Relaxed structures from a DFT study of a Si dangling bond (backed by two Si and one O) near the interface of Al2O3 on Si(001)

They can include metastable forms and reference structures, such as a clean host or a free molecule. Learned potentials proposed many of the starting structures, and made any amorphous part.

A reaction's end (Al54H6NO93Si104, net moment 1 μB), relaxed in HSE06:
258
Lattice="10.8885 0 0 0 10.8885 0 0.0498 0.3116 31.9149" pbc="T T T"
O 1.44 4.24 0.068
O 4.026 7.091 0.128
Si 0.23 5.293 0.542
Si 5.104 5.925 0.543
Si 6.003 10.427 0.51
Si 8.371 2.581 0.563
Si 10.695 0.451 0.697
Si 2.553 3.191 0.723
Si 3.032 8.248 0.73
Si 7.734 8.77 0.668
Si 1.377 6.959 1.825
Si 6.867 1.337 1.851
Si 9.559 4.169 1.891
Si 6.799 6.979 1.856
Si 9.493 9.707 1.903
Si 1.425 1.556 1.984
Si 4.108 4.344 1.993
Si 4.304 9.681 2.006
Si 2.844 0.161 3.247
Si 5.52 2.843 3.162
Si 8.203 5.598 3.175
Si 0.036 8.321 3.187
Si 10.892 2.866 3.34
Si 2.711 5.664 3.322
Si 8.207 0.146 3.362
Si 5.54 8.278 3.382
Si 4.161 1.545 4.609
Si 6.86 4.222 4.553
Si 9.56 6.964 4.573
Si 1.423 9.68 4.562
Si 9.566 1.51 4.697
Si 1.386 4.255 4.655
Si 4.107 6.968 4.681
Si 6.882 9.65 4.716
Si 5.498 5.571 5.95
Si 0.079 0.136 5.969
Si 5.496 0.168 5.998
Si 2.777 2.884 5.973
Si 8.198 2.901 5.991
Si 0.028 5.624 5.982
Si 2.755 8.346 5.99
Si 8.25 8.292 6.021
Si 1.421 1.507 7.337
Si 4.143 4.239 7.323
Si 9.569 4.254 7.348
Si 6.852 6.928 7.339
Si 1.408 6.975 7.348
Si 9.617 9.678 7.342
Si 6.859 1.53 7.362
Si 4.121 9.693 7.351
Si 2.765 0.152 8.712
Si 8.252 0.156 8.69
Si 0.047 2.871 8.688
Si 5.487 2.9 8.694
Si 2.794 5.603 8.68
Si 8.217 5.6 8.714
Si 0.069 8.339 8.71
Si 5.495 8.314 8.687
Si 4.132 1.528 10.028
Si 1.427 4.237 10.024
Si 9.579 6.995 10.041
Si 6.887 9.672 10.031
Si 9.589 1.513 10.089
Si 6.859 4.237 10.067
Si 4.147 6.952 10.07
Si 1.406 9.688 10.095
Si 5.544 0.197 11.33
Si 0.069 5.628 11.338
Si 2.758 2.852 11.382
Si 8.188 2.861 11.428
Si 5.554 5.626 11.433
Si 2.769 8.305 11.415
Si 8.236 8.332 11.426
Si 0.05 0.153 11.475
Si 4.199 9.722 12.631
Si 4.179 4.186 12.675
Si 9.575 4.297 12.663
Si 1.424 1.528 12.816
Si 6.849 1.477 12.822
Si 1.376 6.947 12.769
Si 6.934 6.977 12.838
Si 9.539 9.693 12.848
Si 10.853 2.946 14.015
Si 2.816 5.525 13.955
Si 5.569 8.478 14.023
Si 2.882 11.004 14.034
Si 5.474 2.859 14.126
Si 8.337 5.59 14.165
Si 10.887 8.287 14.158
Si 8.164 0.153 14.265
Si 4.155 7.041 15.123
Si 1.439 4.196 15.324
Si 1.479 9.668 15.341
Si 6.939 4.165 15.436
Si 4.116 1.492 15.538
Si 9.523 1.665 15.493
Si 9.597 6.951 15.681
Si 6.77 9.686 15.701
Si 0.49 0.599 16.36
Si 5.746 5.917 16.354
Si 2.142 2.284 16.513
Si 2.712 8.132 16.57
Si 0.533 5.813 16.716
H 4.351 4.089 16.941
Si 8.008 2.724 17.012
Si 7.914 8.059 17.012
Si 5.619 0.459 17.055
O 1.655 6.969 17.118
O 6.749 6.86 17.273
N 4.549 4.969 17.417
O 6.988 1.409 17.494
H 3.65 5.429 17.551
H 0.179 0.31 17.796
O 3.622 8.662 17.784
O 2.167 2.393 18.189
O 0.449 5.069 18.184
O 8.343 3.348 18.446
H 4.909 4.758 18.407
O 8.448 8.7 18.393
O 5.212 0.418 18.705
Al 1.611 0.867 19.232
Al 1.038 3.635 19.218
O 1.513 10.04 19.3
Al 7.029 0.91 19.38
Al 3.698 8.293 19.459
O 8.783 0.599 19.584
O 2.476 4.679 19.624
O 0.344 2.051 19.668
Al 1.123 6.057 19.736
O 5.4 7.607 19.69
O 5.29 4.796 19.82
O 7.901 5.584 19.874
Al 8.629 9.612 19.908
O 2.226 7.477 19.998
Al 7.747 3.746 20.129
Al 6.266 6.168 20.134
O 10.671 7.218 20.09
O 6.596 2.345 20.271
O 6.913 10.181 20.295
Al 4.429 0.271 20.371
Al 0.846 8.791 20.355
O 2.885 1.107 20.473
O 0.227 4.689 20.541
Al 9.852 1.56 20.616
Al 3.834 4.46 20.671
Al 9.123 6.608 20.715
O 4.261 9.466 20.656
O 10.15 9.624 20.797
Al 5.98 8.795 20.946
O 8.062 8.08 21.079
O 9.105 3.095 21.166
O 4.133 3.042 21.653
O 5.253 0.75 21.875
O 6.123 6.539 21.863
O 10.625 0.91 22.038
Al 2.772 1.932 22.041
Al 5.868 2.507 22.052
O 6.948 4.041 22.052
Al 10.471 4.404 22.144
O 3.394 5.514 22.078
O 1.36 9.202 22.119
O 9.095 5.659 22.235
O 1.51 3.164 22.348
Al 10.622 10.019 22.515
O 6.194 9.14 22.712
Al 4.667 6.462 22.819
O 7.376 1.663 22.888
Al 8.189 8.426 22.878
Al 6.664 10.933 22.891
Al 8.338 3.111 22.972
Al 2.16 4.651 23.034
O 0.711 5.606 23.066
Al 7.226 5.553 23.12
O 9.983 8.294 23.178
O 8.334 10.198 23.244
O 2.155 0.922 23.328
O 3.979 7.97 23.262
Al 2.418 8.765 23.412
Al 0.401 1.761 23.539
O 10.078 3.143 23.451
O 5.31 2.724 23.976
O 5.485 5.554 24.048
Al 10.892 6.989 23.957
O 7.651 7.141 23.964
O 10.718 10.826 24.24
O 7.968 4.334 24.314
Al 4.972 9.188 24.273
O 2.989 4.103 24.456
O 5.731 10.83 24.477
O 1.46 7.841 24.58
Al 4.751 4.178 24.735
O 3.203 9.778 24.688
Al 9.108 10.471 24.835
Al 2.164 0.443 25.088
Al 5.089 1.419 25.096
O 1.047 2.033 25.314
O 10.26 6.144 25.367
Al 8.876 5.055 25.602
O 5.701 8.295 25.64
O 3.459 1.566 25.698
Al 7.39 7.673 25.653
O 8.546 9.035 25.695
Al 2.324 3.135 25.878
O 8.528 0.587 26.186
Al 1.986 8.42 26.214
O 7.723 6.09 26.442
O 1.447 10.209 26.435
O 4.49 4.323 26.506
O 5.875 2.001 26.58
O 1.852 4.892 26.579
O 9.872 4.213 26.818
O 3.464 7.426 26.759
Al 0.279 5.729 26.929
Al 3.398 5.691 27.079
Al 7.354 1.359 27.2
O 0.793 7.506 27.191
Al 5.188 8.104 27.419
Al 8.224 9.748 27.356
O 2.744 2.873 27.742
Al 4.732 2.852 27.702
O 7.247 8.275 27.662
Al 0.416 10.852 27.75
O 9.936 9.717 27.936
Al 9.676 2.973 28.008
O 7.966 2.639 28.187
Al 7.617 6.577 28.168
O 7.056 10.872 28.23
O 10.618 1.512 28.34
O 5.653 6.532 28.258
O 4.695 9.418 28.383
O 9.434 6.88 28.535
Al 10.631 8.13 28.482
O 0.514 5.218 28.689
O 4.432 1.344 28.795
Al 1.908 4.188 28.863
O 3.323 5.266 28.854
O 1.798 10.938 28.941
Al 2.703 1.536 28.967
O 5.61 3.77 28.971
Al 5.458 10.739 29.14
O 7.965 5.217 29.291
Al 5.009 5.395 29.427
Al 7.294 3.632 29.546
Al 9.816 5.405 29.63
O 9.906 3.508 29.689
O 1.646 2.695 29.891
O 0.548 8.606 29.873
Al 10.854 2.073 30.193
Al 1.396 9.945 30.39
O 5.713 10.905 30.853
O 0.402 0.439 31.048
O 5.525 5.572 31.04
O 7.546 3.167 31.167
O 10.3 6.007 31.175
H 8.211 8.705 31.202
O 2.609 9.598 31.51
H 3.401 2.874 31.55
O 9.791 1.992 31.893

A reaction's end (Al54H6NO93Si104, net moment 1 μB), relaxed in HSE06:
258
Lattice="10.8885 0 0 0 10.8885 0 0.0498 0.3116 31.9149" pbc="T T T"
O 1.438 4.248 0.075
O 4.031 7.104 0.128
Si 0.23 5.302 0.541
Si 5.105 5.935 0.54
Si 6.007 10.435 0.51
Si 8.376 2.588 0.56
Si 10.698 0.461 0.692
Si 2.554 3.2 0.717
Si 3.036 8.26 0.73
Si 7.738 8.779 0.666
Si 6.869 1.348 1.847
Si 1.378 6.97 1.818
Si 9.56 4.179 1.889
Si 6.8 6.989 1.852
Si 9.496 9.718 1.898
Si 1.427 1.566 1.98
Si 4.108 4.354 1.988
Si 4.308 9.692 2.005
Si 2.846 0.174 3.241
Si 5.521 2.855 3.153
Si 8.204 5.61 3.17
Si 0.038 8.333 3.18
Si 0.006 2.877 3.333
Si 2.712 5.676 3.315
Si 8.209 0.157 3.356
Si 5.543 8.29 3.378
Si 6.859 4.235 4.545
Si 4.162 1.561 4.599
Si 1.387 4.269 4.646
Si 9.561 6.979 4.564
Si 1.423 9.693 4.553
Si 9.566 1.523 4.688
Si 4.107 6.981 4.672
Si 6.884 9.664 4.709
Si 5.497 5.586 5.939
Si 0.078 0.149 5.959
Si 5.496 0.184 5.986
Si 2.779 2.901 5.963
Si 8.198 2.916 5.979
Si 0.028 5.639 5.971
Si 8.252 8.307 6.011
Si 2.755 8.362 5.979
Si 1.422 1.523 7.321
Si 6.856 1.547 7.348
Si 4.14 4.26 7.315
Si 9.568 4.271 7.334
Si 6.852 6.944 7.325
Si 1.407 6.994 7.335
Si 4.121 9.71 7.337
Si 9.616 9.694 7.334
Si 2.763 0.169 8.698
Si 8.247 0.174 8.677
Si 0.049 2.888 8.67
Si 5.487 2.92 8.68
Si 2.791 5.628 8.672
Si 8.216 5.617 8.7
Si 5.495 8.331 8.671
Si 0.069 8.356 8.701
Si 4.127 1.551 10.008
Si 1.419 4.261 10.009
Si 9.578 7.01 10.029
Si 6.881 9.689 10.017
Si 9.589 1.533 10.068
Si 6.858 4.257 10.053
Si 4.148 6.979 10.061
Si 1.408 9.705 10.085
Si 5.534 0.217 11.313
Si 0.057 5.643 11.338
Si 2.758 2.883 11.366
Si 8.198 2.886 11.412
Si 5.552 5.647 11.423
Si 2.776 8.336 11.421
Si 8.233 8.349 11.418
Si 0.042 0.167 11.462
Si 4.191 9.775 12.65
Si 4.181 4.208 12.668
Si 9.553 4.328 12.678
Si 6.854 1.494 12.784
Si 1.403 1.566 12.787
Si 1.386 6.954 12.759
Si 6.925 7 12.832
Si 9.539 9.705 12.842
Si 10.837 2.973 14.034
Si 2.83 5.545 13.977
Si 5.556 8.501 14.032
Si 2.857 0.192 14.052
Si 5.51 2.891 14.096
Si 8.306 5.603 14.207
Si 10.897 8.297 14.156
Si 8.152 0.163 14.251
Si 4.169 7.056 15.142
Si 1.454 4.194 15.335
Si 1.467 9.708 15.338
Si 9.489 1.681 15.49
Si 6.871 4.216 15.496
Si 4.209 1.702 15.704
Si 9.617 6.961 15.684
Si 6.781 9.69 15.699
Si 0.403 0.572 16.403
Si 2.06 2.256 16.55
Si 5.656 5.929 16.501
Si 2.712 8.166 16.572
H 4.427 2.878 16.698
Si 0.552 5.815 16.741
Si 7.962 2.736 17.041
Si 7.948 8.081 17.018
Si 5.63 0.442 17.086
O 1.634 7.013 17.086
O 6.802 6.898 17.241
O 7.013 1.368 17.512
N 4.478 5.19 17.471
H 3.603 5.642 17.678
H 0.084 0.272 17.827
O 3.606 8.704 17.791
O 2.135 2.352 18.208
H 4.747 4.587 18.235
O 0.499 5.07 18.206
O 8.482 8.727 18.396
O 8.289 3.347 18.477
O 5.228 0.379 18.728
Al 1.606 0.85 19.289
Al 1.051 3.619 19.26
O 1.482 10.031 19.293
Al 7.037 0.878 19.409
Al 3.731 8.256 19.449
O 8.79 0.586 19.613
O 0.341 2.041 19.704
O 2.488 4.634 19.685
O 5.42 7.583 19.658
Al 1.147 6.033 19.782
O 5.398 4.671 19.92
O 7.909 5.587 19.884
Al 8.64 9.606 19.933
O 2.242 7.461 19.988
Al 6.253 6.13 20.096
O 10.687 7.194 20.116
Al 7.658 3.749 20.165
O 6.591 2.283 20.325
O 6.915 10.154 20.324
Al 4.452 0.22 20.402
Al 0.852 8.773 20.361
O 2.905 1.064 20.494
Al 9.834 1.57 20.644
O 0.228 4.666 20.562
Al 3.887 4.411 20.677
Al 9.121 6.602 20.722
O 4.281 9.413 20.673
O 10.161 9.605 20.816
Al 6.011 8.727 20.97
O 8.074 8.079 21.093
O 9.076 3.1 21.18
O 4.133 3.007 21.692
O 6.124 6.566 21.839
O 5.24 0.713 21.92
O 10.619 0.9 22.054
Al 2.796 1.886 22.066
Al 5.864 2.476 22.085
O 6.943 4.024 22.083
O 3.409 5.486 22.076
O 1.374 9.185 22.121
Al 10.441 4.402 22.154
O 9.088 5.663 22.25
O 1.522 3.108 22.386
Al 10.636 10.007 22.528
O 6.21 9.118 22.738
Al 4.671 6.451 22.803
O 7.373 1.642 22.924
Al 8.204 8.416 22.893
Al 6.669 10.908 22.913
Al 8.33 3.095 22.992
Al 2.168 4.62 23.023
Al 7.232 5.548 23.122
O 0.717 5.581 23.064
O 9.995 8.281 23.19
O 2.165 0.87 23.337
O 3.987 7.955 23.27
O 8.346 10.187 23.261
Al 2.426 8.748 23.418
Al 0.419 1.767 23.53
O 10.075 3.136 23.457
O 5.314 2.712 23.998
O 5.495 5.547 24.034
Al 10.905 6.97 23.955
O 7.66 7.13 23.974
O 7.971 4.329 24.329
Al 4.98 9.164 24.287
O 10.737 10.804 24.253
O 2.993 4.107 24.468
O 5.731 10.808 24.501
O 1.469 7.817 24.581
Al 4.76 4.176 24.735
O 3.199 9.737 24.728
Al 9.126 10.46 24.846
Al 2.154 0.422 25.096
Al 5.089 1.401 25.108
O 1.052 2.027 25.31
O 10.273 6.134 25.37
Al 8.884 5.052 25.608
O 3.456 1.545 25.697
Al 7.401 7.665 25.659
O 5.712 8.278 25.654
O 8.557 9.026 25.71
Al 2.335 3.118 25.874
O 8.542 0.579 26.197
Al 2.007 8.422 26.204
O 1.445 10.205 26.448
O 4.51 4.323 26.508
O 7.735 6.088 26.454
O 5.878 1.987 26.59
O 1.862 4.874 26.615
O 9.881 4.213 26.825
O 3.476 7.419 26.765
Al 0.288 5.734 26.933
Al 3.417 5.687 27.08
Al 7.362 1.352 27.203
O 0.808 7.508 27.191
Al 5.197 8.1 27.429
Al 8.233 9.743 27.367
O 2.764 2.86 27.735
Al 4.744 2.85 27.707
O 7.253 8.276 27.681
Al 0.419 10.852 27.755
Al 9.679 2.972 28.008
O 9.944 9.716 27.953
O 7.971 2.638 28.186
Al 7.626 6.58 28.176
O 7.065 10.871 28.24
O 10.623 1.514 28.342
O 5.662 6.529 28.266
O 4.701 9.414 28.391
O 9.443 6.885 28.541
Al 10.648 8.129 28.485
O 0.517 5.227 28.696
O 4.442 1.343 28.806
Al 1.914 4.191 28.82
O 3.335 5.26 28.853
O 1.804 10.943 28.945
Al 2.714 1.537 28.968
O 5.62 3.768 28.977
Al 5.465 10.738 29.141
O 7.972 5.22 29.298
Al 5.016 5.391 29.429
Al 7.305 3.632 29.544
Al 9.822 5.408 29.63
O 9.908 3.509 29.69
O 1.654 2.706 29.877
O 0.561 8.602 29.882
Al 10.867 2.081 30.184
Al 1.401 9.95 30.39
O 5.717 10.907 30.856
O 0.406 0.448 31.047
O 5.528 5.576 31.044
O 7.547 3.171 31.169
O 10.295 6.013 31.179
H 8.213 8.715 31.2
H 3.401 2.879 31.547
O 2.612 9.616 31.517
O 9.796 2.002 31.896
